Relaxed point defects in In2TeSe (R3m)

Each is one defect in a periodic cell, named by the atoms that it adds and removes. Nearby atoms may have rearranged, and its site needn't be the most stable one. Unless it was free, the lattice is the bulk crystal's, which may come from another functional.

In in place of one Te atom (In25Se12Te11, charge -2, atomic moments summing to 0.6 μB), loosely relaxed in r2SCAN+rVV10:
48
Lattice="-8.3421 2.4082 -8.6495 -2.0855 -8.4286 -8.6495 -10.4276 1.2041 8.6495" pbc="T T T"
In -10.027 -5.756 -14.388
Te -12.509 -4.865 -13.081
In -8.332 -4.866 -12.125
Se -4.199 -7.215 -9.875
Se -14.565 -3.6 -9.889
Se -8.339 -0.041 -9.916
Se -6.285 -3.658 -9.784
Se -10.411 -3.644 -9.798
In -16.718 -4.805 -8.664
In -12.545 -4.843 -8.66
In -10.399 -1.174 -8.68
In -6.273 -1.2 -8.656
In -4.151 -4.856 -8.62
In -8.34 2.381 -8.565
In -8.347 -4.821 -8.512
In -12.517 -4.842 -5.878
In -17.06 -4.436 -5.888
In -18.646 -1.743 -5.858
In -14.596 -1.222 -5.882
In -10.385 -1.178 -5.896
In -6.271 -1.152 -5.868
In -4.113 -4.865 -5.833
In -8.312 -4.805 -5.741
Te -14.625 -3.653 -4.508
Te -1.962 -3.709 -4.482
Te -12.506 -0.022 -4.454
Te -8.354 0.062 -4.458
Te -4.213 0.161 -4.513
Te -8.359 -7.279 -4.435
Te -10.451 -3.589 -4.417
Te -6.183 -3.57 -4.412
Te -16.708 -0.08 -4.447
Se -10.472 -6.03 -1.297
Se -8.317 -2.427 -1.261
Se -12.556 -2.416 -1.208
Se -4.156 -2.397 -1.222
Se -14.621 1.167 -1.229
Se -10.47 1.159 -1.174
Se -6.3 1.207 -1.095
In -10.431 -3.654 0.009
In -6.249 -3.618 -0.024
In -8.396 -0.083 0.015
In -12.576 -0.039 0.02
In -4.135 -0.007 -0.005
In -8.388 -0.083 2.798
In -12.566 -0.029 2.809
In -4.139 -0.01 2.77
Te -10.454 1.179 4.222

In in place of one Se atom (In25Se11Te12, charge -1), relaxed in r2SCAN+rVV10:
48
Lattice="-8.3421 2.4082 -8.6495 -2.0855 -8.4286 -8.6495 -10.4276 1.2041 8.6495" pbc="T T T"
In -10.465 -6.058 -14.792
Te -8.352 -4.826 -13.345
Te -12.436 -4.852 -13.099
Se -4.359 -7.21 -9.851
Se -8.418 -0.213 -9.852
Se -10.411 -3.661 -9.782
Se -14.403 -3.569 -9.846
Se -6.269 -3.635 -9.805
In -16.622 -4.831 -8.883
In -12.475 -4.824 -8.556
In -8.322 -4.79 -8.573
In -4.164 -4.83 -8.639
In -10.458 -1.282 -8.569
In -14.591 -1.192 -8.616
In -16.609 -4.86 -6.057
In -4.157 -4.828 -5.851
In -6.229 -1.198 -5.854
In -12.525 -4.794 -5.778
In -8.321 -4.792 -5.787
In -14.614 -1.206 -5.824
In -10.43 -1.198 -5.791
Te -8.324 0.056 -4.461
Te -2.047 -3.66 -4.418
Te -14.654 -3.621 -4.388
Te -6.219 -3.594 -4.365
Te -16.737 -0.03 -4.415
Te -12.53 0.006 -4.367
Te -4.193 0.047 -4.379
Te -8.355 -7.193 -4.3
Te -10.418 -3.62 -4.309
In -10.409 -5.993 -1.463
Se -12.618 -2.292 -1.204
Se -8.211 -2.212 -1.179
Se -14.555 1.078 -1.217
Se -4.146 -2.391 -1.11
Se -10.447 1.21 -1.094
Se -6.298 1.275 -1.142
In -10.399 -3.526 -0.267
In -16.664 -0.016 0.006
In -12.535 0.007 0.101
In -4.252 0.027 0.066
In -8.329 0.088 0.103
In -10.424 -3.558 2.565
In -12.548 -0.01 2.877
In -8.339 0.009 2.878
In -4.175 0.016 2.853
Te -10.439 1.216 4.317
In -10.47 1.137 8.327

In in place of one Se atom (In25Se11Te12, charge -3), relaxed in r2SCAN+rVV10:
48
Lattice="-8.3421 2.4082 -8.6495 -2.0855 -8.4286 -8.6495 -10.4276 1.2041 8.6495" pbc="T T T"
In -10.452 -6.093 -14.704
Te -8.355 -4.804 -13.217
Te -12.482 -4.851 -13.081
Se -8.328 -0.12 -9.888
Se -4.2 -7.223 -9.817
Se -14.513 -3.578 -9.768
Se -6.275 -3.648 -9.757
Se -10.445 -3.618 -9.732
In -16.942 -4.686 -8.841
In -10.408 -1.13 -8.657
In -8.357 -4.811 -8.581
In -4.141 -4.846 -8.629
In -14.592 -1.203 -8.573
In -6.257 -1.212 -8.62
In -12.536 -4.809 -8.541
In -16.622 -4.811 -6.014
In -10.388 -1.114 -5.892
In -12.533 -4.784 -5.758
In -8.344 -4.824 -5.802
In -4.123 -4.826 -5.836
In -14.586 -1.208 -5.79
In -6.262 -1.181 -5.827
Te -6.24 -3.616 -4.395
Te -10.4 -3.527 -4.383
Te -16.703 -0.025 -4.376
Te -12.48 0.036 -4.399
Te -4.195 0.038 -4.377
Te -8.29 -7.24 -4.346
Te -14.632 -3.605 -4.323
Te -2.09 -3.611 -4.342
Te -8.332 0.016 -4.349
In -10.396 -5.976 -2.135
Se -12.606 -2.384 -1.233
Se -4.203 -2.419 -1.194
Se -8.283 -2.318 -1.063
Se -14.584 1.125 -1.132
Se -10.452 1.202 -1.059
Se -6.311 1.244 -1.133
In -12.189 -7.127 -0.236
In -10.456 -3.892 -0.2
In -4.156 0.006 -0.034
In -12.564 -0.086 0.059
In -8.338 0.026 0.122
In -10.464 -3.533 2.629
In -4.149 0.004 2.738
In -12.547 -0.005 2.829
In -8.346 0.006 2.902
Te -10.475 1.217 4.323

In in place of one Se atom (In25Se11Te12, charge -2, atomic moments summing to 0.5 μB), loosely relaxed in r2SCAN+rVV10:
48
Lattice="-8.3421 2.4082 -8.6495 -2.0855 -8.4286 -8.6495 -10.4276 1.2041 8.6495" pbc="T T T"
In -10.475 -6.081 -14.758
Te -8.355 -4.823 -13.307
Te -12.46 -4.851 -13.089
Se -8.373 -0.179 -9.875
Se -4.289 -7.218 -9.841
Se -14.445 -3.574 -9.802
Se -10.424 -3.646 -9.754
Se -6.282 -3.649 -9.775
In -16.779 -4.759 -8.873
In -8.343 -4.801 -8.554
In -4.156 -4.841 -8.64
In -14.584 -1.196 -8.597
In -10.434 -1.21 -8.612
In -6.245 -1.221 -8.635
In -12.497 -4.815 -8.536
In -16.605 -4.843 -6.044
In -4.142 -4.831 -5.851
In -12.523 -4.784 -5.753
In -8.334 -4.806 -5.767
In -14.597 -1.206 -5.809
In -10.411 -1.168 -5.839
In -6.244 -1.186 -5.844
Te -14.649 -3.609 -4.352
Te -6.217 -3.599 -4.377
Te -2.06 -3.64 -4.401
Te -16.728 -0.034 -4.406
Te -12.504 0.027 -4.387
Te -8.328 0.041 -4.41
Te -4.194 0.042 -4.377
Te -8.338 -7.209 -4.282
Te -10.411 -3.573 -4.316
In -10.407 -5.995 -1.854
Se -4.169 -2.401 -1.156
Se -12.618 -2.335 -1.219
Se -14.569 1.095 -1.181
Se -8.234 -2.253 -1.12
Se -10.447 1.21 -1.068
Se -6.308 1.267 -1.129
In -12.386 -7.221 -0.29
In -10.419 -3.704 -0.262
In -4.208 0.018 0.022
In -12.551 -0.037 0.083
In -8.333 0.064 0.124
In -10.441 -3.557 2.576
In -4.181 0.025 2.806
In -12.539 0.005 2.857
In -8.339 0.014 2.903
Te -10.447 1.223 4.339

Te in place of one In atom (In23Se12Te13, charge +1), loosely relaxed in r2SCAN+rVV10:
48
Lattice="-8.3421 2.4082 -8.6495 -2.0855 -8.4286 -8.6495 -10.4276 1.2041 8.6495" pbc="T T T"
Te -10.447 -5.098 -15.522
Te -12.373 -4.883 -13.476
Te -8.548 -4.948 -13.45
Se -8.354 -0.262 -9.908
Se -4.299 -7.14 -9.774
Se -14.533 -3.646 -9.823
Se -6.312 -3.577 -9.793
Se -10.446 -3.638 -9.739
In -16.568 -4.91 -8.645
In -14.617 -1.244 -8.599
In -12.499 -4.821 -8.52
In -8.34 -4.811 -8.549
In -10.474 -1.235 -8.501
In -6.237 -1.218 -8.486
In -16.604 -4.908 -5.884
In -8.347 -4.779 -5.767
In -4.278 -4.645 -5.811
In -14.581 -1.214 -5.811
In -12.536 -4.654 -5.735
In -10.3 -1.084 -5.719
In -6.388 -1.077 -5.691
Te -12.517 0.007 -4.357
Te -8.232 -7.195 -4.312
Te -2.106 -3.667 -4.305
Te -14.707 -3.587 -4.296
Te -10.417 -3.557 -4.307
Te -6.316 -3.539 -4.278
Te -16.606 0.019 -4.284
Te -4.164 0.002 -4.305
Te -8.358 0.198 -4.292
Se -4.184 -2.482 -1.171
Se -12.503 -2.37 -1.168
Se -6.285 1.26 -1.201
Se -10.305 -5.944 -1.057
Se -8.31 -2.386 -1.15
Se -14.599 1.134 -1.145
Se -10.43 1.22 -1.08
In -4.284 -0.078 -0.038
In -8.308 0.015 0.034
In -14.599 -3.475 0.068
In -10.423 -3.462 0.11
In -12.498 0.001 0.088
In -4.258 -0.09 2.726
In -8.177 -0.029 2.847
In -10.359 -3.486 2.886
In -12.587 -0.076 2.884
Te -10.393 1.214 4.202
In -10.426 1.108 7.193

Te in place of one In atom (In23Se12Te13, charge -1), relaxed in r2SCAN+rVV10:
48
Lattice="-8.3421 2.4082 -8.6495 -2.0855 -8.4286 -8.6495 -10.4276 1.2041 8.6495" pbc="T T T"
In -10.562 -6.1 -14.867
Te -8.468 -4.876 -13.389
Te -12.483 -4.873 -13.19
Se -4.536 -6.826 -9.817
Se -10.435 -3.732 -9.797
Se -14.429 -3.623 -9.805
Se -6.24 -3.603 -9.8
Se -8.191 -0.524 -9.769
In -16.638 -4.741 -8.727
In -8.307 -4.793 -8.576
In -10.45 -1.296 -8.639
In -12.463 -4.873 -8.533
In -4.166 -4.627 -8.496
In -6.079 -1.302 -8.485
In -16.629 -4.827 -5.955
In -14.579 -1.187 -5.914
In -10.484 -1.246 -5.879
In -8.326 -4.791 -5.778
In -12.508 -4.853 -5.749
In -4.159 -4.748 -5.742
In -6.152 -1.254 -5.729
Te -8.358 0.04 -4.564
Te -8.325 -7.223 -4.352
Te -14.627 -3.568 -4.416
Te -2.013 -3.612 -4.351
Te -16.67 -0.042 -4.417
Te -12.521 0.007 -4.405
Te -10.433 -3.586 -4.34
Te -4.134 0.076 -4.325
Te -6.258 -3.631 -4.244
Se -10.076 -5.82 -1.375
Se -4.139 -2.389 -1.215
Se -8.266 -2.255 -1.184
Se -12.507 -2.352 -1.132
Se -14.556 1.188 -1.142
Se -10.443 1.2 -1.141
Se -6.36 1.268 -1.148
Te -0.746 -0.428 -0.312
In -10.325 -3.61 -0.09
In -6.221 -3.585 -0.052
In -4.232 0.031 -0.005
In -12.49 0.02 0.087
In -8.361 0.068 0.1
In -10.411 -3.545 2.682
In -4.237 -0.014 2.759
In -12.484 0.03 2.882
In -8.361 0.018 2.884
Te -10.422 1.196 4.413

Te in place of one In atom (In23Se12Te13, charge -3), loosely relaxed in r2SCAN+rVV10:
48
Lattice="-8.3421 2.4082 -8.6495 -2.0855 -8.4286 -8.6495 -10.4276 1.2041 8.6495" pbc="T T T"
In -10.407 -5.804 -14.06
Te -12.678 -4.757 -12.831
Te -8.182 -4.733 -12.769
Se -4.8 -6.973 -10.425
Se -8.382 -0.272 -10.129
Se -10.435 -3.741 -9.808
Se -14.471 -3.666 -9.667
Se -6.16 -3.668 -9.697
In -10.337 -1.23 -8.784
In -6.407 -1.219 -8.777
In -16.784 -4.766 -8.725
In -4.054 -5.278 -8.619
In -12.443 -4.931 -8.558
In -8.277 -4.836 -8.643
Te -2.016 -7.738 -8.041
In -10.402 -1.171 -5.997
In -6.337 -1.154 -6.013
In -4.262 -4.878 -5.88
In -16.794 -4.751 -5.923
In -8.357 -4.785 -5.861
In -14.59 -1.125 -5.935
In -12.474 -4.881 -5.798
In -18.678 -1.236 -5.816
Te -8.262 -7.246 -4.496
Te -2.123 -3.67 -4.473
Te -14.605 -3.57 -4.541
Te -12.469 0.027 -4.5
Te -4.264 0.01 -4.528
Te -10.434 -3.526 -4.424
Te -6.29 -3.521 -4.438
Te -8.369 0.008 -4.416
Te -16.607 0.018 -4.341
Se -9.696 -5.697 -1.758
Se -4.168 -2.457 -1.226
Se -8.424 -2.401 -1.061
Se -10.482 1.114 -1.129
Se -14.588 1.163 -1.107
Se -12.519 -2.532 -1.03
Se -6.381 1.143 -1.049
In -4.064 0.02 -0.148
In -6.29 -3.578 -0.046
In -10.579 -4.077 0.076
In -12.544 -0.097 0.086
In -8.418 -0.071 0.119
In -4.05 0.026 2.657
In -12.478 0.019 2.864
In -8.408 0.032 2.888
Te -10.451 1.22 4.443

Te in place of one In atom (In23Se12Te13, charge -5), loosely relaxed in r2SCAN+rVV10:
48
Lattice="-8.3421 2.4082 -8.6495 -2.0855 -8.4286 -8.6495 -10.4276 1.2041 8.6495" pbc="T T T"
Te -10.072 -5.702 -16.586
In -10.287 -5.836 -13.92
Te -12.633 -4.728 -12.858
Te -8.273 -4.583 -12.53
Se -4.58 -7.12 -10.258
Se -8.367 -0.451 -10.282
Se -6.246 -3.751 -9.668
Se -14.545 -3.678 -9.713
Se -10.52 -3.737 -9.682
In -17.136 -5.158 -8.849
In -10.336 -1.169 -8.795
In -4.138 -5.136 -8.686
In -8.369 -4.874 -8.59
In -14.648 -1.304 -8.599
In -12.596 -4.888 -8.492
In -16.809 -4.002 -6.188
In -6.251 -0.974 -6.104
In -10.366 -1.115 -6.006
In -4.153 -4.885 -5.924
In -8.331 -4.746 -5.826
In -18.76 -1.256 -5.789
In -14.539 -1.224 -5.833
In -12.568 -4.78 -5.72
Te -4.252 0.417 -4.775
Te -6.189 -3.432 -4.584
Te -8.243 -7.206 -4.451
Te -2.18 -3.512 -4.467
Te -12.404 0.048 -4.451
Te -10.41 -3.483 -4.439
Te -8.315 -0.056 -4.36
Te -16.641 0.042 -4.429
Te -14.559 -3.526 -4.241
Se -9.753 -5.66 -1.866
Se -14.525 0.65 -1.523
Se -4.222 -2.453 -1.183
Se -10.46 1.131 -1.073
Se -12.444 -2.63 -1.004
Se -6.36 1.135 -1.049
Se -8.419 -2.471 -0.923
In -16.757 -0.001 -0.219
In -4.081 -0.007 -0.097
In -12.573 -0.174 0.016
In -8.394 -0.093 0.125
In -10.639 -4.335 0.159
In -4.05 0.024 2.7
In -12.566 0.158 2.782
In -8.379 0.091 2.877
Te -10.464 1.23 4.388

Te in place of one In atom (In23Se12Te13, charge -4, atomic moments summing to 0.6 μB), loosely relaxed in r2SCAN+rVV10:
48
Lattice="-8.3421 2.4082 -8.6495 -2.0855 -8.4286 -8.6495 -10.4276 1.2041 8.6495" pbc="T T T"
In -10.341 -5.911 -14.005
Te -12.622 -4.765 -12.869
Te -8.197 -4.726 -12.681
Se -4.611 -7.04 -10.311
Se -8.388 -0.373 -10.25
Se -10.491 -3.722 -9.769
Se -14.535 -3.674 -9.668
Se -6.241 -3.608 -9.689
In -10.38 -1.173 -8.83
In -4.211 -5.082 -8.703
In -16.993 -4.75 -8.701
In -6.454 -1.121 -8.731
In -8.351 -4.83 -8.64
In -12.52 -4.906 -8.542
Te -20.483 -4.478 -8.002
In -10.361 -1.13 -6.02
In -6.343 -1.128 -5.966
In -4.172 -4.919 -5.934
In -8.335 -4.793 -5.864
In -16.764 -4.634 -5.9
In -14.549 -1.152 -5.929
In -12.494 -4.863 -5.777
In -18.655 -1.291 -5.824
Te -4.228 0.059 -4.557
Te -8.234 -7.242 -4.478
Te -2.102 -3.653 -4.508
Te -6.218 -3.557 -4.498
Te -10.408 -3.51 -4.46
Te -12.443 0.033 -4.481
Te -14.573 -3.542 -4.433
Te -16.594 0.023 -4.375
Te -8.364 -0.067 -4.286
Se -9.713 -5.616 -1.825
Se -4.223 -2.447 -1.284
Se -12.543 -2.552 -1.072
Se -10.464 1.147 -1.126
Se -14.65 1.188 -1.09
Se -6.371 1.173 -1.085
Se -8.45 -2.41 -0.98
In -4.097 0.007 -0.17
In -6.296 -3.605 -0.045
In -12.573 -0.093 0.025
In -10.73 -4.192 0.09
In -8.398 -0.05 0.11
In -4.039 0.016 2.645
In -12.443 0.047 2.815
In -8.386 0.061 2.883
Te -10.429 1.231 4.453

Se in place of one In atom (In23Se13Te12, charge +1), relaxed in r2SCAN+rVV10:
48
Lattice="-8.3421 2.4082 -8.6495 -2.0855 -8.4286 -8.6495 -10.4276 1.2041 8.6495" pbc="T T T"
In -10.412 -5.98 -17.19
Se -10.484 -6.028 -14.334
Te -8.386 -4.796 -13.197
Te -12.601 -4.648 -13.064
Se -14.579 -3.6 -9.851
Se -6.307 -3.618 -9.911
Se -4.157 -7.235 -9.758
Se -10.43 -3.6 -9.83
Se -8.355 0.045 -9.717
In -16.655 -4.825 -8.696
In -12.505 -4.811 -8.624
In -8.352 -4.807 -8.625
In -14.592 -1.197 -8.633
In -10.455 -1.219 -8.599
In -4.178 -4.707 -5.951
In -16.651 -4.87 -5.924
In -6.173 -1.259 -5.916
In -12.526 -4.825 -5.837
In -8.341 -4.806 -5.841
In -14.595 -1.19 -5.839
In -10.449 -1.226 -5.823
Te -8.373 -7.217 -4.392
Te -14.645 -3.61 -4.403
Te -10.44 -3.638 -4.371
Te -6.249 -3.612 -4.377
Te -2.095 -3.585 -4.432
Te -8.257 -0.154 -4.409
Te -16.719 -0.023 -4.403
Te -12.505 0.021 -4.372
Te -4.165 0.003 -4.404
Se -12.527 -2.366 -1.253
Se -8.31 -2.382 -1.226
Se -4.167 -2.396 -1.167
Se -14.606 1.207 -1.243
Se -10.415 1.23 -1.206
Se -6.259 1.226 -1.191
Se -10.451 -6.008 -1.129
In -14.616 -3.556 -0.077
In -10.422 -3.543 -0.076
In -16.656 -0.023 -0.039
In -12.508 0.03 -0.026
In -8.339 0.015 0.003
In -4.204 0.007 0.031
In -10.457 -3.505 2.693
In -12.5 0.032 2.765
In -8.356 -0.004 2.791
In -4.202 0.002 2.807
Te -10.433 1.198 4.258

Se in place of one In atom (In23Se13Te12, charge -1), relaxed in r2SCAN+rVV10:
48
Lattice="-8.3421 2.4082 -8.6495 -2.0855 -8.4286 -8.6495 -10.4276 1.2041 8.6495" pbc="T T T"
In -10.601 -6.116 -14.969
Te -8.498 -4.896 -13.489
Te -12.47 -4.869 -13.24
Se -10.416 -3.717 -9.803
Se -14.424 -3.609 -9.818
Se -6.25 -3.608 -9.804
Se -4.413 -6.918 -9.709
Se -8.209 -0.357 -9.682
In -16.632 -4.745 -8.747
In -8.31 -4.796 -8.562
In -10.434 -1.293 -8.633
In -12.456 -4.857 -8.539
In -4.169 -4.626 -8.5
In -6.093 -1.292 -8.503
In -16.619 -4.846 -5.979
In -10.499 -1.262 -5.876
In -14.583 -1.193 -5.895
In -12.508 -4.85 -5.752
In -8.324 -4.796 -5.763
In -4.156 -4.721 -5.745
In -6.141 -1.25 -5.745
Te -8.361 0.057 -4.617
Te -14.64 -3.586 -4.41
Te -16.687 -0.05 -4.414
Te -12.522 0.005 -4.393
Te -8.332 -7.229 -4.339
Te -10.433 -3.592 -4.33
Te -2.002 -3.61 -4.345
Te -4.129 0.077 -4.323
Te -6.257 -3.619 -4.242
Se -10.16 -5.877 -1.32
Se -4.116 -2.376 -1.199
Se -8.25 -2.264 -1.192
Se -14.552 1.181 -1.155
Se -6.343 1.271 -1.153
Se -12.506 -2.353 -1.14
Se -10.43 1.207 -1.135
Se -0.797 -0.439 -0.207
In -10.325 -3.618 -0.11
In -6.204 -3.58 -0.038
In -4.234 0.038 0.008
In -12.488 0.02 0.082
In -8.347 0.059 0.095
In -10.417 -3.534 2.657
In -4.253 -0.019 2.769
In -12.485 0.027 2.879
In -8.362 0.013 2.884
Te -10.425 1.196 4.406

Se in place of one In atom (In23Se13Te12, charge -3), loosely relaxed in r2SCAN+rVV10:
48
Lattice="-8.3421 2.4082 -8.6495 -2.0855 -8.4286 -8.6495 -10.4276 1.2041 8.6495" pbc="T T T"
In -10.417 -5.703 -14.235
Te -12.659 -4.768 -12.872
Te -8.211 -4.758 -12.827
Se -4.759 -7.021 -10.381
Se -8.381 -0.131 -9.974
Se -10.421 -3.756 -9.834
Se -14.463 -3.68 -9.666
Se -6.159 -3.704 -9.734
In -10.356 -1.258 -8.798
In -6.388 -1.269 -8.802
In -16.76 -4.798 -8.724
In -8.264 -4.842 -8.654
In -4.003 -5.335 -8.57
In -12.425 -4.935 -8.556
In -10.447 -1.212 -6.019
In -6.292 -1.187 -6.04
In -16.772 -4.778 -5.92
In -8.349 -4.778 -5.867
In -4.293 -4.837 -5.854
In -14.604 -1.135 -5.923
In -12.458 -4.876 -5.79
In -18.668 -1.216 -5.809
Te -8.371 0.096 -4.603
Te -8.265 -7.241 -4.497
Te -14.602 -3.582 -4.53
Te -12.476 0.012 -4.491
Te -4.266 -0.002 -4.501
Te -2.117 -3.675 -4.45
Te -10.418 -3.535 -4.4
Te -6.316 -3.508 -4.393
Te -16.612 0.019 -4.318
Se -9.737 -5.742 -1.709
Se -4.187 -2.478 -1.236
Se -8.426 -2.411 -1.068
Se -14.574 1.142 -1.125
Se -10.482 1.104 -1.113
Se -6.385 1.132 -1.051
Se -12.521 -2.542 -1.012
In -4.086 -0.005 -0.147
In -6.301 -3.588 -0.042
In -10.595 -4.097 0.104
In -12.548 -0.111 0.1
In -8.417 -0.088 0.12
Se -12.466 -6.211 0.653
In -4.071 0.008 2.658
In -12.482 0.012 2.881
In -8.405 0.023 2.891
Te -10.444 1.217 4.441

Se in place of one In atom (In23Se13Te12, charge -5), loosely relaxed in r2SCAN+rVV10:
48
Lattice="-8.3421 2.4082 -8.6495 -2.0855 -8.4286 -8.6495 -10.4276 1.2041 8.6495" pbc="T T T"
In -10.35 -5.674 -13.954
Te -12.671 -4.666 -12.79
Te -8.128 -4.681 -12.717
Se -4.616 -7.143 -10.362
Se -8.249 -0.243 -10.026
Se -6.157 -3.914 -9.816
Se -10.396 -3.73 -9.771
Se -14.603 -3.715 -9.504
In -10.304 -1.214 -8.79
In -3.995 -5.308 -8.625
In -8.273 -4.879 -8.603
In -14.546 -1.276 -8.614
In -12.495 -4.852 -8.54
Se -2.179 -7.427 -7.744
In -16.754 -4.349 -6.477
In -6.19 -1.034 -6.162
In -10.386 -1.164 -6.01
In -4.244 -4.793 -5.885
In -12.442 -4.81 -5.765
In -8.255 -4.717 -5.818
In -18.68 -1.266 -5.827
In -14.497 -1.151 -5.846
Te -4.165 0.285 -4.798
Te -8.286 0.058 -4.565
Te -8.225 -7.201 -4.455
Te -14.56 -3.568 -4.457
Te -2.097 -3.592 -4.488
Te -10.35 -3.491 -4.397
Te -6.217 -3.39 -4.42
Te -16.598 0.031 -4.38
Te -12.375 0.059 -4.436
Se -9.952 -5.858 -1.714
Se -14.533 0.89 -1.304
Se -4.152 -2.453 -1.214
Se -10.409 1.143 -1.103
Se -12.433 -2.606 -1.017
Se -8.326 -2.44 -1.019
Se -6.343 1.105 -1.016
In -16.643 -0.273 -0.235
In -4.023 -0.007 -0.105
In -12.547 -0.135 -0.003
In -10.425 -4.08 0.055
In -8.4 -0.087 0.145
In -16.663 3.014 0.114
In -4.012 0.048 2.708
In -12.451 0.078 2.763
In -8.353 0.06 2.902
Te -10.425 1.225 4.397

Se in place of one In atom (In23Se13Te12, charge -4, atomic moments summing to 0.6 μB), loosely relaxed in r2SCAN+rVV10:
48
Lattice="-8.3421 2.4082 -8.6495 -2.0855 -8.4286 -8.6495 -10.4276 1.2041 8.6495" pbc="T T T"
In -10.355 -5.76 -13.964
Te -8.084 -4.764 -12.807
Te -12.655 -4.727 -12.788
Se -4.586 -7.087 -10.33
Se -8.147 -0.098 -9.899
Se -6.172 -3.815 -9.789
Se -10.362 -3.65 -9.801
Se -14.631 -3.679 -9.523
In -10.267 -1.144 -8.777
In -14.536 -1.225 -8.689
In -4.048 -5.213 -8.627
In -12.489 -4.797 -8.614
In -8.286 -4.847 -8.604
Se -2.197 -7.501 -7.739
In -16.825 -4.735 -6.374
In -10.379 -1.161 -5.995
In -6.195 -1.196 -5.998
In -4.217 -4.859 -5.86
In -18.642 -1.323 -5.878
In -14.523 -1.122 -5.925
In -12.427 -4.844 -5.842
In -8.294 -4.765 -5.815
Te -14.641 -3.614 -4.659
Te -4.159 0.098 -4.618
Te -8.244 -7.243 -4.461
Te -2.031 -3.663 -4.509
Te -12.415 0.028 -4.451
Te -8.29 0.004 -4.493
Te -10.391 -3.506 -4.417
Te -6.231 -3.532 -4.358
Te -16.606 -0.001 -4.389
Se -9.93 -5.784 -1.719
Se -4.108 -2.407 -1.233
Se -14.587 1.048 -1.174
Se -8.319 -2.37 -1.093
Se -10.425 1.174 -1.131
Se -12.477 -2.531 -1.032
Se -6.336 1.148 -1.037
In -16.619 -0.227 -0.104
In -4.019 0.035 -0.106
In -10.401 -3.929 -0.017
In -12.55 -0.051 0.016
In -16.647 3.164 0.049
In -8.405 -0.037 0.12
In -4.022 0.028 2.705
In -12.427 0.028 2.792
In -8.364 0.026 2.885
Te -10.413 1.233 4.386
